Relaxed structures from a DFT study of a recoiling C atom in C (Fd-3m); bonded to 4 C, 184-atom cell at 0 K, 35° from pointing at a bonded neighbour, on a line that passes 0.4 Å from the C atom 2.5 Å ahead

They can include metastable forms, forms that only their symmetry keeps from distorting, and reference structures, such as a clean host or a free molecule. Many lattices were held, and may come from another functional. Learned potentials proposed many of the starting structures, and made any amorphous part.

A supercell after a recoil (184 C atoms), relaxed in r2SCAN:
184
Lattice="8.894 -3.5576 -5.3364 1.7788 1.7788 10.6728 0 -10.6728 -3.5576" pbc="T T T"
C 8.01 -13.404 -7.937
C 8.852 -8.942 -7.076
C 8.887 -12.512 -7.048
C 7.954 -11.631 -6.186
C 6.22 -9.841 -6.155
C 7.98 -8.042 -6.166
C 7.099 -12.518 -5.27
C 5.338 -10.737 -5.254
C 8.792 -10.734 -5.343
C 7.089 -8.935 -5.27
C 8.851 -7.131 -5.272
C 8.903 -3.614 -5.269
C 6.216 -11.63 -4.371
C 4.458 -9.843 -4.354
C 7.951 -9.821 -4.391
C 6.216 -8.046 -4.363
C 7.981 -6.255 -4.373
C 6.223 -4.5 -4.368
C 8.911 -12.451 -3.51
C 3.562 -10.736 -3.473
C 7.098 -10.725 -3.49
C 1.785 -8.951 -3.479
C 5.337 -8.948 -3.47
C 8.793 -8.866 -3.481
C 3.556 -7.171 -3.467
C 7.087 -7.144 -3.472
C 5.324 -5.391 -3.464
C 8.893 -5.388 -3.482
C 7.116 -3.618 -3.481
C 4.447 -11.631 -2.588
C 8.01 -11.602 -2.614
C 2.672 -9.841 -2.585
C 6.222 -9.839 -2.59
C 0.889 -8.063 -2.591
C 4.445 -8.061 -2.578
C 7.957 -8.024 -2.585
C 2.658 -6.29 -2.572
C 6.207 -6.272 -2.576
C 4.431 -4.52 -2.561
C 8.006 -4.501 -2.589
C 6.219 -2.74 -2.588
C 8.916 -10.704 -1.765
C 1.782 -10.728 -1.7
C 5.34 -10.738 -1.704
C 3.562 -8.951 -1.691
C 7.112 -8.943 -1.705
C 1.765 -7.165 -1.688
C 5.327 -7.181 -1.676
C 8.891 -7.163 -1.703
C 7.115 -5.39 -1.696
C 1.762 -3.649 -1.669
C 5.329 -3.631 -1.689
C 8.9 -3.606 -1.704
C 3.559 -1.858 -1.685
C 3.533 -5.429 -1.647
C 9.819 -11.584 -0.869
C 0.784 -6.279 -0.86
C 6.237 -11.623 -0.82
C 0.891 -9.833 -0.812
C 4.462 -9.85 -0.812
C 8.024 -9.832 -0.839
C 2.675 -8.064 -0.785
C 6.24 -8.071 -0.811
C 9.79 -8.062 -0.824
C 4.436 -6.309 -0.751
C 8.012 -6.275 -0.812
C 6.228 -4.509 -0.803
C 4.436 -2.758 -0.794
C 0.881 -2.715 -0.82
C 8.014 -2.706 -0.825
C 2.673 -0.957 -0.805
C 2.632 -4.585 -0.732
C 3.568 -10.729 0.077
C 7.144 -10.741 0.061
C 5.394 -8.988 0.07
C 8.907 -8.952 0.063
C 1.779 -8.925 0.075
C 7.131 -7.174 0.074
C 5.342 -5.412 0.098
C 8.905 -5.382 0.073
C 3.536 -3.67 0.114
C 7.125 -3.607 0.075
C 5.329 -1.854 0.083
C 1.78 -1.843 0.079
C 3.605 -7.274 0.177
C 1.528 -5.469 0.152
C 8.028 -11.622 0.948
C 0.85 -7.964 0.865
C 9.816 -2.67 0.928
C 6.265 -9.868 0.958
C 2.691 -9.827 0.974
C 9.797 -9.842 0.95
C 4.559 -8.146 0.966
C 8.015 -8.065 0.955
C 6.254 -6.288 0.974
C 9.79 -6.277 0.957
C 4.441 -4.562 0.993
C 0.785 -4.455 0.959
C 8.023 -4.487 0.959
C 2.66 -2.745 0.974
C 6.228 -2.734 0.966
C 0.893 -0.946 0.965
C 1.542 -6.67 1.352
C 2.915 -6.785 1.469
C 8.907 -10.735 1.843
C 7.136 -8.966 1.848
C 8.894 -7.169 1.839
C 1.768 -3.628 1.847
C 8.916 -3.582 1.837
C 7.124 -1.832 1.845
C 5.37 -10.757 1.858
C 3.672 -9 1.862
C 5.401 -7.192 1.876
C 7.136 -5.383 1.855
C 5.339 -3.635 1.866
C 3.558 -1.847 1.858
C 3.607 -5.491 1.956
C 0.852 -6.181 2.644
C 8.007 -9.851 2.731
C 9.764 -8.06 2.719
C 2.93 -7.986 2.669
C 8.014 -6.276 2.739
C 2.679 -4.531 2.745
C 9.793 -4.483 2.727
C 0.89 -2.726 2.744
C 4.452 -2.735 2.745
C 8.024 -2.709 2.731
C 2.674 -0.948 2.746
C 4.501 -9.882 2.756
C 6.263 -8.078 2.755
C 4.561 -6.279 2.827
C 6.254 -4.496 2.753
C 7.122 -10.744 3.636
C 8.873 -8.956 3.609
C 1.826 -8.871 3.552
C 7.132 -7.172 3.639
C 1.783 -5.392 3.605
C 8.892 -5.374 3.622
C 3.567 -3.623 3.632
C 7.133 -3.599 3.63
C 1.785 -1.834 3.633
C 5.346 -1.84 3.631
C 8.921 -1.82 3.603
C 5.371 -8.971 3.65
C 3.674 -7.177 3.68
C 5.399 -5.382 3.669
C 6.239 -9.859 4.536
C 2.693 -6.291 4.507
C 6.258 -6.278 4.548
C 4.465 -4.502 4.531
C 8.009 -4.489 4.522
C 2.676 -2.728 4.52
C 6.236 -2.722 4.523
C 9.795 -2.711 4.505
C 4.459 -0.953 4.523
C 0.9 -0.935 4.52
C 4.5 -8.072 4.559
C 3.58 -8.951 5.415
C 1.801 -7.166 5.391
C 5.367 -7.174 5.438
C 3.57 -5.393 5.41
C 7.124 -5.383 5.426
C 1.786 -3.614 5.406
C 5.343 -3.61 5.42
C 8.89 -3.595 5.407
C 3.566 -1.838 5.412
C 7.128 -1.839 5.411
C 1.798 -0.038 5.405
C 2.68 -8.061 6.295
C 4.456 -6.284 6.31
C 2.674 -4.506 6.299
C 6.224 -4.5 6.314
C 4.45 -2.728 6.31
C 6.24 -0.965 6.308
C 2.678 -0.94 6.299
C 1.782 -5.394 7.182
C 3.557 -3.617 7.197
C 5.336 -1.851 7.21
C 1.786 -1.826 7.183
C 3.577 -0.068 7.197
C 2.697 0.865 8.046
C 2.657 -2.726 8.077
C 4.448 -0.972 8.105
C 1.789 -0.033 8.945

A supercell after a recoil (184 C atoms), relaxed in r2SCAN:
184
Lattice="8.894 -3.5576 -5.3364 1.7788 1.7788 10.6728 0 -10.6728 -3.5576" pbc="T T T"
C 8.003 -13.433 -7.893
C 8.867 -12.543 -6.963
C 8.893 -8.988 -6.994
C 7.969 -11.653 -6.106
C 6.213 -9.871 -6.132
C 7.991 -8.095 -6.118
C 7.092 -12.539 -5.222
C 5.314 -10.761 -5.238
C 8.856 -10.756 -5.198
C 7.084 -8.98 -5.234
C 8.883 -7.209 -5.231
C 8.903 -3.646 -5.227
C 4.394 -9.857 -4.362
C 6.2 -11.646 -4.34
C 7.955 -9.863 -4.342
C 6.19 -8.088 -4.341
C 7.993 -6.318 -4.342
C 6.217 -4.542 -4.339
C 2.66 -8.092 -3.706
C 5.287 -8.959 -3.453
C 8.849 -8.987 -3.459
C 7.09 -7.198 -3.454
C 8.864 -12.527 -3.443
C 3.534 -10.763 -3.441
C 7.081 -10.754 -3.449
C 5.316 -5.425 -3.444
C 8.885 -5.431 -3.449
C 7.111 -3.651 -3.449
C 1.783 -9.087 -3.235
C 3.535 -7.097 -3.232
C 7.971 -11.651 -2.556
C 4.435 -11.644 -2.565
C 6.191 -9.864 -2.562
C 9.647 -9.854 -2.575
C 7.97 -8.084 -2.565
C 6.215 -6.311 -2.558
C 8 -4.538 -2.559
C 6.219 -2.76 -2.561
C 0.865 -8.109 -2.48
C 4.453 -8.076 -2.48
C 4.437 -4.526 -2.546
C 2.662 -9.95 -2.442
C 2.654 -6.232 -2.439
C 5.322 -10.758 -1.668
C 8.875 -10.757 -1.69
C 7.099 -8.979 -1.673
C 8.886 -7.209 -1.68
C 7.113 -5.424 -1.673
C 1.772 -3.648 -1.658
C 5.332 -3.643 -1.669
C 8.882 -3.646 -1.654
C 3.553 -1.871 -1.675
C 3.555 -8.998 -1.601
C 1.76 -7.186 -1.598
C 5.354 -7.197 -1.636
C 3.551 -5.377 -1.604
C 6.217 -11.652 -0.784
C 9.801 -11.634 -0.803
C 4.448 -9.879 -0.751
C 7.988 -9.875 -0.782
C 6.236 -8.093 -0.767
C 9.778 -8.111 -0.808
C 4.463 -6.3 -0.763
C 8.007 -6.317 -0.786
C 6.225 -4.534 -0.784
C 0.881 -2.755 -0.783
C 4.441 -2.752 -0.78
C 7.978 -2.762 -0.777
C 2.661 -0.981 -0.787
C 0.871 -9.872 -0.74
C 2.658 -8.083 -0.729
C 0.872 -6.318 -0.733
C 2.669 -4.517 -0.736
C 3.55 -10.768 0.127
C 7.114 -10.767 0.103
C 5.351 -8.991 0.117
C 8.903 -8.991 0.094
C 3.574 -7.201 0.133
C 7.131 -7.207 0.108
C 5.348 -5.418 0.112
C 8.899 -5.428 0.105
C 3.553 -3.631 0.125
C 7.109 -3.646 0.106
C 1.771 -1.866 0.107
C 5.325 -1.862 0.107
C 1.764 -8.941 0.174
C 1.77 -5.459 0.168
C 8.012 -11.652 0.989
C 2.66 -9.867 1.013
C 6.234 -9.885 0.994
C 9.803 -9.877 0.987
C 0.765 -8.101 1.001
C 4.471 -8.103 0.992
C 8.021 -8.1 0.989
C 2.774 -6.293 0.982
C 6.243 -6.314 0.989
C 9.793 -6.326 0.986
C 0.874 -4.544 1.006
C 4.466 -4.517 0.992
C 8.012 -4.533 0.988
C 6.222 -2.751 0.989
C 2.66 -2.746 0.998
C 9.779 -2.741 0.988
C 0.884 -0.985 1.012
C 5.343 -10.789 1.871
C 8.905 -10.766 1.88
C 3.573 -8.989 1.873
C 7.129 -8.995 1.871
C 5.355 -7.209 1.868
C 8.915 -7.213 1.875
C 3.572 -5.429 1.867
C 7.132 -5.422 1.87
C 1.766 -3.647 1.875
C 5.344 -3.633 1.87
C 8.895 -3.638 1.881
C 3.548 -1.854 1.879
C 7.103 -1.866 1.886
C 1.774 -0.13 1.956
C 4.466 -9.92 2.745
C 6.239 -8.111 2.744
C 4.471 -6.31 2.742
C 2.658 -4.538 2.733
C 6.243 -4.524 2.746
C 4.441 -2.734 2.74
C 8.01 -9.878 2.767
C 2.767 -8.125 2.75
C 9.801 -8.103 2.772
C 8.022 -6.32 2.753
C 9.777 -4.534 2.772
C 0.882 -2.762 2.776
C 8.007 -2.751 2.771
C 2.66 -0.999 2.809
C 5.342 -9.041 3.6
C 1.784 -8.941 3.611
C 3.563 -7.221 3.584
C 7.134 -7.211 3.62
C 1.751 -5.467 3.57
C 5.356 -5.404 3.603
C 3.553 -3.606 3.598
C 7.118 -10.771 3.658
C 8.89 -8.989 3.66
C 8.887 -5.428 3.663
C 7.116 -3.643 3.659
C 1.772 -1.879 3.679
C 5.328 -1.868 3.655
C 8.906 -1.86 3.653
C 4.456 -8.182 4.437
C 4.448 -4.456 4.434
C 6.223 -9.887 4.538
C 2.644 -6.313 4.451
C 6.245 -6.328 4.475
C 2.667 -2.762 4.543
C 6.224 -2.757 4.549
C 9.785 -2.754 4.55
C 7.986 -4.539 4.556
C 0.885 -0.98 4.561
C 4.444 -0.991 4.554
C 5.325 -7.308 5.227
C 3.561 -5.327 5.213
C 3.569 -8.989 5.42
C 1.813 -7.185 5.431
C 7.073 -5.443 5.447
C 1.792 -3.663 5.428
C 5.317 -3.64 5.429
C 8.886 -3.65 5.443
C 3.552 -1.874 5.444
C 7.119 -1.873 5.438
C 1.773 -0.083 5.449
C 4.44 -6.318 5.69
C 2.708 -8.082 6.347
C 2.708 -4.555 6.306
C 4.442 -2.757 6.335
C 2.661 -0.983 6.333
C 6.23 -0.99 6.328
C 6.173 -4.546 6.354
C 1.812 -5.451 7.216
C 3.565 -3.642 7.238
C 1.777 -1.872 7.223
C 5.334 -1.87 7.224
C 3.556 -0.097 7.213
C 2.662 -2.759 8.119
C 4.443 -0.986 8.116
C 2.67 0.804 8.096
C 1.774 -0.084 8.99
